Computed properties of SbAlSe3 (P3m1)

The formula and the starting structure were drawn at random, so another structure may well be more stable.

Structure relaxed by PBE+D3(BJ) in the program VASP. Relaxed separately: the machine-learned potential PET-OMat-S+D3(BJ).

Computing times, on virtual CPUs of a shared server
Method | k-points | One run
PBE+D3(BJ) (VASP) | 7×7×3 | 32 s on 1 CPU
r2SCAN+rVV10 (VASP) | 7×7×3 | 2.9 min on 1 CPU
HSEsol (VASP) | 4×4×2 | 2.7 min on 1 CPU
PET-OMat-S+D3(BJ) | n/a | under 1 s on 1 CPU
One run is the wall time to compute the 5-atom cell from scratch, at fixed geometry with those k-points, plus any analysis of its bands, orbitals and charges, which differs between methods.

The crystal is trigonal (P3m1). Its primitive cell in extended XYZ format, in Å:
5
Lattice="1.9636 -3.4011 0 -3.9272 0 0 0 0 -9.7596" pbc="T T T"
Al -1.964 -1.134 -3.874
Se -1.964 -1.134 -6.194
Se 0 0 -9.637
Se 0 -2.267 -2.845
Sb 0 -2.267 -8.02

Al has 4 Se at 2.32 to 2.49 Å; Sb has 6 Se at 2.79 to 2.91 Å.

Property | PBE+D3(BJ) | PET-OMat-S+D3(BJ)
Formation energy (eV/atom) | −0.468 | −0.469
Bulk modulus (GPa) | 34 | n/a
Shear modulus (GPa) | 15 | n/a

At 0 K, PBE+D3(BJ) finds no imaginary vibration at the zone centre, though PET-OMat-S+D3(BJ) finds a vibration that is very soft or unstable.